Relaxed structures: Pm-3m KMgF3(110) on Fm-3m BaF2(111)

4 cells of KMgF3(110) on 5 of BaF2(111), with [001] along [1-21]; the film is strained by −2.6% and −4.6% in the plane and +2.6% along its normal. The learned potential PET-MAD placed the film on the substrate, for up to three pairs of terminations. DFT then relaxed up to 6 Å on each side of the interface, with the rest of the substrate held and the rest of the film rigid, and the same atoms of each slab alone.

The interface (30 Ba, 144 F, 28 K and 28 Mg atoms), relaxed in r2SCAN+rVV10:
230
Lattice="0 7.5386 0 -10.881 -3.7693 0 0 0 53.76" pbc="T T F"
F -8.704 -0.002 6.787
F -4.352 -0.002 6.787
F -6.528 3.768 6.787
F -2.176 3.768 6.787
F 0 7.537 6.787
Ba -8.708 -2.518 7.612
Ba -6.532 1.251 7.612
Ba -2.179 1.251 7.612
Ba -4.355 5.02 7.612
Ba -0.003 5.02 7.612
F -6.529 -1.26 8.52
F -8.706 2.509 8.52
F -4.353 2.509 8.52
F -0.001 2.509 8.52
F -2.177 6.278 8.52
F -8.704 -2.511 10.257
F -6.528 1.258 10.257
F -2.175 1.258 10.257
F -4.352 5.028 10.257
F 0.001 5.027 10.257
Ba -6.533 -1.257 11.166
Ba -8.709 2.512 11.166
Ba -4.357 2.512 11.166
Ba -0.004 2.512 11.166
Ba -2.181 6.282 11.166
F -8.705 0 12.067
F -4.352 0 12.067
F 0 0 12.067
F -6.529 3.769 12.067
F -2.176 3.769 12.067
F -6.529 -1.256 13.844
F -8.705 2.513 13.844
F -4.352 2.513 13.844
F 0 2.513 13.844
F -2.176 6.282 13.844
Ba -8.705 0 14.732
Ba -4.352 0 14.732
Ba 0 0 14.732
Ba -6.529 3.769 14.732
Ba -2.176 3.769 14.732
F -8.705 -2.513 15.621
F -6.529 1.256 15.621
F -2.176 1.256 15.621
F -4.352 5.026 15.621
F 0 5.026 15.621
F -8.705 0 17.398
F -4.352 0 17.398
F 0 0 17.398
F -6.529 3.769 17.398
F -2.176 3.769 17.398
Ba -8.705 -2.513 18.286
Ba -6.529 1.256 18.286
Ba -2.176 1.256 18.286
Ba -4.352 5.026 18.286
Ba 0 5.026 18.286
F -6.529 -1.256 19.175
F -8.705 2.513 19.175
F -4.352 2.513 19.175
F 0 2.513 19.175
F -2.176 6.282 19.175
F -8.705 -2.513 20.951
F -6.529 1.256 20.951
F -2.176 1.256 20.951
F -4.352 5.026 20.951
F 0 5.026 20.951
Ba -6.522 -1.275 21.801
Ba -4.358 2.494 21.799
Ba -8.734 2.514 21.904
Ba -0.001 2.542 21.868
Ba -2.147 6.282 21.903
F -8.644 -0.017 22.721
F -0.001 0.021 22.741
F -2.236 3.752 22.723
F -4.409 0.006 22.791
F -6.471 3.776 22.79
F 0 4.966 24.3
F -6.597 -1.254 24.469
F -0.001 2.249 24.504
F -4.275 2.51 24.461
F -8.461 2.674 24.599
F -2.42 6.439 24.596
Ba -8.833 -0.015 25.302
Ba -2.046 3.752 25.306
Ba -4.56 0.006 25.427
Ba -6.311 3.771 25.423
Ba -0.002 7.314 25.433
F -6.67 1.457 26.824
F -4.23 5.213 26.821
F -9.529 -2.102 27.014
F -1.374 1.651 27.011
F -6.888 -1.935 27.149
F -9.51 1.726 27.14
F -4.017 1.862 27.142
F -1.39 5.507 27.14
F -5.248 -0.21 28.398
Mg -5.446 1.677 28.439
Mg -0.011 1.708 28.428
F -5.64 3.559 28.438
Mg -5.451 5.447 28.439
K -2.662 -0.172 28.536
K -8.232 3.598 28.526
F -0.02 3.578 28.523
Mg -0.009 5.455 28.518
F -0.003 7.355 28.515
K -8.163 -0.208 28.606
K -2.74 3.565 28.611
F -9.528 -2.072 29.932
F -6.821 1.626 29.882
F -1.371 1.691 29.933
F -4.075 5.412 29.883
F -6.77 -2.028 29.958
F -9.54 1.688 29.972
F -4.125 1.724 29.956
F -1.358 5.465 29.974
F -8.142 3.573 31.338
Mg -8.163 -2.08 31.374
F -8.172 -0.196 31.4
K -5.441 -0.196 31.372
F -2.752 -0.197 31.354
Mg -8.165 1.688 31.374
Mg -2.734 1.689 31.375
K -5.458 3.573 31.36
F -2.729 3.574 31.388
K -0.009 3.567 31.378
Mg -2.733 5.458 31.376
K -0.007 7.352 31.371
F -9.527 -2.093 32.809
F -6.812 -2.087 32.816
F -9.522 1.701 32.817
F -6.8 1.693 32.798
F -4.086 1.686 32.816
F -1.371 1.681 32.81
F -4.098 5.459 32.799
F -1.376 5.465 32.818
K -8.169 -0.196 34.248
F -5.449 -0.196 34.248
K -2.729 -0.196 34.248
Mg -5.449 1.688 34.248
Mg -0.008 1.688 34.248
K -8.169 3.573 34.248
F -5.449 3.573 34.248
K -2.729 3.573 34.248
F -0.008 3.573 34.248
Mg -5.449 5.458 34.248
Mg -0.008 5.458 34.248
F -0.008 7.342 34.248
F -9.529 -2.081 35.681
F -6.809 -2.081 35.681
F -9.529 1.688 35.681
F -6.809 1.688 35.681
F -4.089 1.688 35.681
F -1.368 1.688 35.681
F -4.089 5.458 35.681
F -1.368 5.458 35.681
Mg -8.169 -2.081 37.114
F -8.169 -0.196 37.114
K -5.449 -0.196 37.114
F -2.729 -0.196 37.114
Mg -8.169 1.688 37.114
Mg -2.729 1.688 37.114
F -8.169 3.573 37.114
K -5.449 3.573 37.114
F -2.729 3.573 37.114
K -0.008 3.573 37.114
Mg -2.729 5.458 37.114
K -0.008 7.342 37.114
F -9.529 -2.081 38.548
F -6.809 -2.081 38.548
F -9.529 1.688 38.548
F -6.809 1.688 38.548
F -4.089 1.688 38.548
F -1.368 1.688 38.548
F -4.089 5.458 38.548
F -1.368 5.458 38.548
K -8.169 -0.196 39.981
F -5.449 -0.196 39.981
K -2.729 -0.196 39.981
Mg -5.449 1.688 39.981
Mg -0.008 1.688 39.981
K -8.169 3.573 39.981
F -5.449 3.573 39.981
K -2.729 3.573 39.981
F -0.008 3.573 39.981
Mg -5.449 5.458 39.981
Mg -0.008 5.458 39.981
F -0.008 7.342 39.981
F -9.529 -2.081 41.415
F -6.809 -2.081 41.415
F -9.529 1.688 41.415
F -6.809 1.688 41.415
F -4.089 1.688 41.415
F -1.368 1.688 41.415
F -4.089 5.458 41.415
F -1.368 5.458 41.415
K -5.478 -0.199 42.827
K -5.478 3.57 42.827
K -0.037 3.57 42.827
K -0.037 7.34 42.827
Mg -8.171 -2.08 42.865
F -8.169 -0.196 42.854
F -2.728 -0.196 42.854
Mg -8.171 1.689 42.865
Mg -2.73 1.689 42.865
F -8.169 3.573 42.854
F -2.728 3.573 42.854
Mg -2.73 5.458 42.865
F -9.604 -2.081 44.206
F -9.604 1.689 44.206
F -4.163 1.689 44.206
F -4.163 5.458 44.206
F -6.874 -2.08 44.377
F -6.874 1.689 44.377
F -1.433 1.689 44.377
F -1.433 5.458 44.377
Mg -10.828 -2.079 45.683
Mg -10.828 1.69 45.683
Mg -5.387 1.69 45.683
Mg -5.387 5.46 45.683
K -8.273 -0.192 45.894
F -5.732 -0.195 45.877
K -2.832 -0.193 45.894
K -8.273 3.577 45.894
F -5.732 3.575 45.877
K -2.832 3.577 45.894
F -0.292 3.575 45.877
F -0.292 7.344 45.877
F -9.48 -2.078 46.971
F -9.48 1.691 46.971
F -4.04 1.691 46.971
F -4.04 5.461 46.971

The strained slab of Pm-3m KMgF3(110) alone (84 F, 28 K and 28 Mg atoms), relaxed in r2SCAN+rVV10:
140
Lattice="0 7.5386 0 -10.881 -3.7693 0 0 0 33.6" pbc="T T F"
F -9.465 -2.083 6.958
F -9.466 1.686 6.957
F -4.026 1.687 6.958
F -4.026 5.455 6.957
K -8.27 -0.198 8.014
K -2.826 -0.198 8.007
K -8.267 3.57 8.011
K -2.831 3.572 8.02
F -5.712 -0.198 8.057
F -5.708 3.571 8.06
F -0.271 3.571 8.059
F -0.27 7.34 8.055
Mg -10.822 -2.084 8.231
Mg -10.823 1.686 8.231
Mg -5.382 1.685 8.232
Mg -5.382 5.456 8.232
F -6.88 -2.085 9.528
F -6.88 1.687 9.529
F -1.439 1.684 9.529
F -1.439 5.457 9.529
F -9.612 -2.085 9.719
F -9.612 1.687 9.719
F -4.171 1.682 9.72
F -4.171 5.458 9.719
Mg -8.172 -2.084 11.047
Mg -8.172 1.686 11.047
Mg -2.731 1.685 11.047
Mg -2.731 5.455 11.047
F -8.168 -0.199 11.059
K -5.474 -0.2 11.085
F -2.727 -0.199 11.066
F -8.168 3.57 11.064
K -5.474 3.569 11.085
F -2.728 3.57 11.057
K -0.034 3.571 11.084
K -0.034 7.338 11.085
F -9.516 -2.083 12.514
F -6.798 -2.084 12.479
F -9.517 1.684 12.514
F -6.798 1.684 12.479
F -4.076 1.686 12.514
F -1.358 1.687 12.479
F -4.076 5.453 12.514
F -1.358 5.453 12.479
K -8.168 -0.2 13.934
F -5.448 -0.2 13.934
K -2.728 -0.2 13.934
Mg -5.448 1.685 13.934
Mg -0.008 1.685 13.934
K -8.168 3.569 13.934
F -5.448 3.569 13.934
K -2.728 3.569 13.934
F -0.008 3.569 13.934
Mg -5.448 5.454 13.934
Mg -0.008 5.454 13.934
F -0.008 7.339 13.934
F -9.528 -2.085 15.368
F -6.808 -2.085 15.368
F -9.528 1.685 15.368
F -6.808 1.685 15.368
F -4.088 1.685 15.368
F -1.368 1.685 15.368
F -4.088 5.454 15.368
F -1.368 5.454 15.368
Mg -8.168 -2.085 16.801
F -8.168 -0.2 16.801
K -5.448 -0.2 16.801
F -2.728 -0.2 16.801
Mg -8.168 1.685 16.801
Mg -2.728 1.685 16.801
F -8.168 3.569 16.801
K -5.448 3.569 16.801
F -2.728 3.569 16.801
K -0.008 3.569 16.801
Mg -2.728 5.454 16.801
K -0.008 7.339 16.801
F -9.528 -2.085 18.234
F -6.808 -2.085 18.234
F -9.528 1.685 18.234
F -6.808 1.685 18.234
F -4.088 1.685 18.234
F -1.368 1.685 18.234
F -4.088 5.454 18.234
F -1.368 5.454 18.234
K -8.168 -0.2 19.668
F -5.448 -0.2 19.668
K -2.728 -0.2 19.668
Mg -5.448 1.685 19.668
Mg -0.008 1.685 19.668
K -8.168 3.569 19.668
F -5.448 3.569 19.668
K -2.728 3.569 19.668
F -0.008 3.569 19.668
Mg -5.448 5.454 19.668
Mg -0.008 5.454 19.668
F -0.008 7.339 19.668
F -9.528 -2.085 21.101
F -6.808 -2.085 21.101
F -9.528 1.685 21.101
F -6.808 1.685 21.101
F -4.088 1.685 21.101
F -1.368 1.685 21.101
F -4.088 5.454 21.101
F -1.368 5.454 21.101
F -8.168 -0.2 22.541
K -5.477 -0.203 22.513
F -2.727 -0.2 22.541
F -8.168 3.57 22.541
K -5.477 3.567 22.513
F -2.727 3.57 22.541
K -0.036 3.567 22.513
K -0.036 7.336 22.513
Mg -8.17 -2.084 22.552
Mg -8.17 1.685 22.552
Mg -2.729 1.685 22.552
Mg -2.729 5.454 22.552
F -9.603 -2.084 23.892
F -9.603 1.685 23.892
F -4.162 1.685 23.892
F -4.162 5.454 23.892
F -6.873 -2.084 24.064
F -6.873 1.685 24.064
F -1.433 1.685 24.064
F -1.433 5.454 24.064
Mg -10.827 -2.083 25.37
Mg -10.827 1.687 25.37
Mg -5.387 1.687 25.37
Mg -5.387 5.456 25.37
K -8.272 -0.196 25.581
F -5.731 -0.198 25.564
K -2.831 -0.196 25.581
K -8.272 3.573 25.581
F -5.731 3.571 25.564
K -2.831 3.573 25.581
F -0.291 3.571 25.564
F -0.291 7.34 25.564
F -9.479 -2.082 26.657
F -9.479 1.688 26.657
F -4.039 1.688 26.657
F -4.039 5.457 26.657
